Relaxed crystal structures

Ti2CuSi4 (Cmcm), relaxed in PBEsol:
{"group": "Cmcm", "cell": {"a": 3.536, "b": 30.32, "c": 3.554}, "sites": [["Ti", "4c", 0, 0.0448, 0.25], ["Ti", "4c", 0, 0.3255, 0.25], ["Cu", "4c", 0, 0.7501, 0.25], ["Si", "4c", 0, 0.1973, 0.25], ["Si", "4c", 0, 0.4733, 0.25], ["Si", "4c", 0, 0.611, 0.25], ["Si", "4c", 0, 0.8893, 0.25]]}
